Relaxed structures: Fm-3m Ir(100) on R-3m B6P(10-11)

11 cells of Ir(100) on 3 of B6P(10-11), with [013] along [1-210]; the film is strained by +0.1% and −4.8% in the plane and +1.7% along its normal. The learned potential PET-MAD placed the film on the substrate, for up to three pairs of terminations. DFT then relaxed up to 6 Å on each side of the interface, with the rest of the substrate held and the rest of the film rigid, and the same atoms of each slab alone.

The interface (B144Ir77P24), relaxed in r2SCAN+rVV10:
245
Lattice="-3.4073 4.905 0 -8.8878 -9.8099 0 0 0 44.8" pbc="T T F"
P -7.839 -5.45 6.672
P -6.013 -0.545 6.672
P -0.778 -0.545 6.672
B -10.567 -7.341 7.461
B -10.096 -3.379 7.518
B -4.862 -3.379 7.518
B -8.741 -2.436 7.461
B -3.507 -2.436 7.461
B -3.035 1.526 7.518
B -6.869 -6.606 7.871
B -8.587 -4.135 7.869
B -5.042 -1.701 7.871
B -6.76 0.77 7.869
B -1.526 0.77 7.869
B -3.215 3.204 7.871
B -9.465 -7.773 8.743
B -10.587 -6.157 8.743
B -7.638 -2.869 8.743
B -8.76 -1.252 8.743
B -3.526 -1.252 8.743
B -5.811 2.037 8.743
B -7.772 -7.892 8.815
B -10.112 -4.529 8.816
B -4.878 -4.529 8.816
B -5.945 -2.987 8.815
B -3.051 0.376 8.816
B -4.118 1.918 8.815
B -6.814 -6.658 9.65
B -8.619 -4.062 9.649
B -4.987 -1.753 9.65
B -6.792 0.843 9.649
B -1.558 0.843 9.649
B -3.161 3.152 9.65
B -10.48 -7.28 10.113
B -8.653 -2.376 10.113
B -3.419 -2.376 10.113
B -10.112 -3.388 10.297
B -4.878 -3.388 10.297
B -3.051 1.517 10.297
P -7.798 -5.417 10.702
P -5.971 -0.512 10.702
P -0.737 -0.512 10.702
P -9.483 -6.588 11.589
P -7.656 -1.683 11.589
P -2.422 -1.683 11.589
B -10.571 -3.707 11.961
B -5.337 -3.707 11.961
B -3.51 1.198 11.961
B -12.042 -4.729 12.169
B -6.808 -4.729 12.169
B -4.981 0.176 12.169
B -8.659 -7.953 12.637
B -10.475 -5.339 12.637
B -5.241 -5.339 12.637
B -6.832 -3.048 12.637
B -3.414 -0.434 12.637
B -5.005 1.857 12.637
B -7.163 -7.471 13.448
B -9.501 -4.106 13.448
B -4.267 -4.106 13.448
B -5.337 -2.566 13.448
B -2.44 0.799 13.448
B -3.51 2.339 13.448
B -6.712 -5.804 13.57
B -7.782 -4.264 13.57
B -4.885 -0.899 13.57
B -5.955 0.641 13.57
B -0.721 0.641 13.57
B -3.058 4.006 13.57
B -8.635 -7.936 14.382
B -10.45 -5.322 14.382
B -5.216 -5.322 14.382
B -6.808 -3.031 14.382
B -3.39 -0.417 14.382
B -4.981 1.874 14.382
B -10.475 -3.641 14.85
B -5.241 -3.641 14.85
B -3.414 1.264 14.85
B -11.946 -4.662 15.057
B -6.712 -4.662 15.057
B -4.885 0.242 15.057
P -9.626 -6.687 15.429
P -7.8 -1.782 15.429
P -2.565 -1.782 15.429
P -9.483 -2.952 16.327
P -4.249 -2.952 16.327
P -2.422 1.953 16.327
B -7.163 -4.976 16.699
B -5.337 -0.071 16.699
B -0.103 -0.071 16.699
B -8.635 -5.998 16.907
B -6.808 -1.093 16.907
B -1.574 -1.093 16.907
B -7.068 -6.608 17.375
B -8.659 -4.317 17.375
B -5.241 -1.703 17.375
B -6.832 0.588 17.375
B -1.598 0.588 17.375
B -3.414 3.202 17.375
B -8.99 -8.74 18.186
B -11.328 -5.375 18.186
B -6.094 -5.375 18.186
B -7.163 -3.835 18.186
B -4.267 -0.47 18.186
B -5.337 1.07 18.186
B -8.539 -7.073 18.308
B -9.608 -5.533 18.308
B -6.712 -2.168 18.308
B -7.782 -0.628 18.308
B -2.548 -0.628 18.308
B -4.885 2.737 18.308
B -7.043 -6.591 19.12
B -8.635 -4.3 19.12
B -5.216 -1.686 19.12
B -6.808 0.605 19.12
B -1.574 0.605 19.12
B -3.39 3.219 19.12
B -7.068 -4.91 19.588
B -5.241 -0.005 19.588
B -0.007 -0.005 19.588
B -8.539 -5.932 19.795
B -6.712 -1.027 19.795
B -1.478 -1.027 19.795
P -2.569 1.848 20.148
P -9.615 -3.044 20.171
P -4.404 -3.05 20.175
P -11.302 -4.212 21.047
P -6.094 -4.21 21.09
P -4.246 0.676 21.068
B -8.981 -6.244 21.429
B -1.937 -1.353 21.432
B -7.164 -1.338 21.48
B -10.45 -7.277 21.594
B -8.642 -2.36 21.672
B -3.417 -2.362 21.652
B -10.477 -5.598 22.047
B -8.887 -7.861 22.082
B -5.257 -5.574 22.125
B -3.408 -0.681 22.12
B -5.255 1.926 22.093
B -7.083 -2.965 22.178
B -9.002 -5.109 22.932
B -1.891 -0.224 22.93
B -4.263 3.143 22.901
B -6.241 -6.785 23.039
B -7.949 -6.627 22.965
B -6.113 -1.732 23.03
B -7.181 -0.189 22.977
B -1.487 1.451 22.989
B -2.563 2.977 22.961
B -8.589 -3.424 23.086
B -3.317 -3.438 23.055
B -4.374 -1.894 23.074
B -10.479 -5.587 23.743
B -8.905 -7.867 23.812
B -5.202 1.92 23.824
B -5.268 -5.542 23.855
B -3.316 -0.67 23.872
B -7.122 -2.935 23.967
B -10.432 -7.218 24.401
B -8.986 -6.172 24.412
B -1.719 -1.303 24.404
B -3.282 -2.3 24.479
B -8.653 -2.227 24.527
B -7.078 -1.217 24.47
P -11.54 -4.421 24.722
P -4.496 0.458 24.854
P -6.465 -4.49 24.999
Ir -3.667 3.942 26.168
Ir -8.454 -5.162 26.303
Ir -5.991 -0.578 26.28
Ir -10.014 -7.234 26.53
Ir -6.178 -6.518 26.547
Ir -4.906 -4.163 26.644
Ir -7.274 -2.806 26.55
Ir -3.646 -1.969 26.596
Ir -2.412 0.344 26.609
Ir -10.937 -3.758 26.722
Ir -4.705 1.685 26.737
Ir -9.411 -9.038 28.483
Ir -8.092 -6.807 28.469
Ir -10.394 -5.506 28.518
Ir -6.752 -4.616 28.475
Ir -9.081 -3.286 28.504
Ir -5.47 -2.36 28.49
Ir -1.84 -1.431 28.518
Ir -7.79 -1.048 28.485
Ir -4.171 -0.129 28.524
Ir -6.509 1.201 28.537
Ir -2.856 2.131 28.48
Ir -6.235 -6.378 30.445
Ir -8.599 -5.038 30.448
Ir -4.933 -4.154 30.448
Ir -10.957 -3.694 30.426
Ir -5.991 -0.58 30.441
Ir -3.371 3.889 30.434
Ir -9.897 -7.274 30.455
Ir -7.282 -2.819 30.464
Ir -3.643 -1.913 30.453
Ir -2.331 0.328 30.468
Ir -4.679 1.663 30.471
Ir -9.382 -9.049 32.405
Ir -8.076 -6.82 32.405
Ir -10.433 -5.482 32.405
Ir -6.77 -4.59 32.405
Ir -9.127 -3.253 32.405
Ir -5.463 -2.361 32.405
Ir -1.801 -1.469 32.405
Ir -7.82 -1.023 32.405
Ir -4.157 -0.131 32.405
Ir -6.514 1.206 32.405
Ir -2.851 2.098 32.405
Ir -9.907 -7.267 34.364
Ir -6.244 -6.375 34.364
Ir -8.601 -5.038 34.364
Ir -4.938 -4.146 34.364
Ir -10.958 -3.7 34.364
Ir -7.295 -2.808 34.364
Ir -3.632 -1.916 34.364
Ir -5.988 -0.579 34.364
Ir -2.325 0.313 34.364
Ir -4.682 1.651 34.364
Ir -3.376 3.88 34.364
Ir -9.381 -9.052 36.313
Ir -8.074 -6.822 36.313
Ir -10.431 -5.484 36.313
Ir -6.768 -4.593 36.313
Ir -9.125 -3.255 36.313
Ir -5.462 -2.363 36.313
Ir -1.799 -1.471 36.313
Ir -7.819 -1.025 36.313
Ir -4.156 -0.133 36.313
Ir -6.513 1.204 36.313
Ir -2.85 2.096 36.313
Ir -9.905 -7.269 38.19
Ir -6.242 -6.377 38.19
Ir -8.598 -5.039 38.19
Ir -4.936 -4.147 38.19
Ir -10.955 -3.702 38.19
Ir -7.292 -2.81 38.19
Ir -3.629 -1.918 38.19
Ir -5.986 -0.58 38.19
Ir -2.323 0.312 38.19
Ir -4.68 1.649 38.19
Ir -3.374 3.879 38.19

The strained slab of Fm-3m Ir(100) alone (Ir77), relaxed in r2SCAN+rVV10:
77
Lattice="-3.4073 4.905 0 -8.8878 -9.8099 0 0 0 25.6" pbc="T T F"
Ir -9.938 -7.183 7.011
Ir -6.276 -6.291 7.011
Ir -8.632 -4.953 7.011
Ir -4.969 -4.061 7.011
Ir -10.989 -3.615 7.011
Ir -7.326 -2.724 7.011
Ir -3.663 -1.832 7.011
Ir -6.02 -0.495 7.011
Ir -2.357 0.397 7.011
Ir -4.714 1.735 7.011
Ir -3.407 3.965 7.011
Ir -9.413 -8.967 8.882
Ir -8.107 -6.737 8.882
Ir -10.464 -5.399 8.881
Ir -6.801 -4.508 8.882
Ir -9.157 -3.17 8.882
Ir -5.494 -2.278 8.881
Ir -1.831 -1.386 8.882
Ir -7.851 -0.94 8.881
Ir -4.188 -0.049 8.882
Ir -6.545 1.289 8.881
Ir -2.882 2.181 8.881
Ir -9.938 -7.183 10.843
Ir -6.275 -6.291 10.843
Ir -8.632 -4.953 10.843
Ir -4.969 -4.061 10.843
Ir -10.989 -3.615 10.843
Ir -7.326 -2.724 10.843
Ir -3.663 -1.832 10.843
Ir -6.019 -0.494 10.843
Ir -2.357 0.398 10.843
Ir -4.713 1.735 10.843
Ir -3.407 3.965 10.843
Ir -9.413 -8.966 12.8
Ir -8.107 -6.737 12.8
Ir -10.464 -5.399 12.8
Ir -6.801 -4.507 12.8
Ir -9.157 -3.169 12.8
Ir -5.494 -2.278 12.8
Ir -1.832 -1.386 12.8
Ir -7.851 -0.94 12.8
Ir -4.188 -0.048 12.8
Ir -6.545 1.29 12.8
Ir -2.882 2.181 12.8
Ir -9.938 -7.184 14.759
Ir -6.275 -6.292 14.759
Ir -8.632 -4.955 14.759
Ir -4.969 -4.063 14.759
Ir -10.989 -3.617 14.759
Ir -7.325 -2.725 14.759
Ir -3.663 -1.833 14.759
Ir -6.019 -0.495 14.759
Ir -2.356 0.396 14.759
Ir -4.713 1.734 14.759
Ir -3.407 3.964 14.759
Ir -9.412 -8.968 16.709
Ir -8.105 -6.739 16.709
Ir -10.462 -5.401 16.709
Ir -6.799 -4.509 16.709
Ir -9.156 -3.171 16.709
Ir -5.493 -2.28 16.709
Ir -1.83 -1.388 16.709
Ir -7.85 -0.942 16.709
Ir -4.187 -0.05 16.709
Ir -6.543 1.288 16.709
Ir -2.881 2.179 16.709
Ir -9.936 -7.186 18.585
Ir -6.273 -6.294 18.585
Ir -8.629 -4.956 18.585
Ir -4.966 -4.064 18.585
Ir -10.986 -3.618 18.585
Ir -7.323 -2.726 18.585
Ir -3.66 -1.835 18.585
Ir -6.017 -0.497 18.585
Ir -2.354 0.395 18.585
Ir -4.711 1.733 18.585
Ir -3.405 3.962 18.585
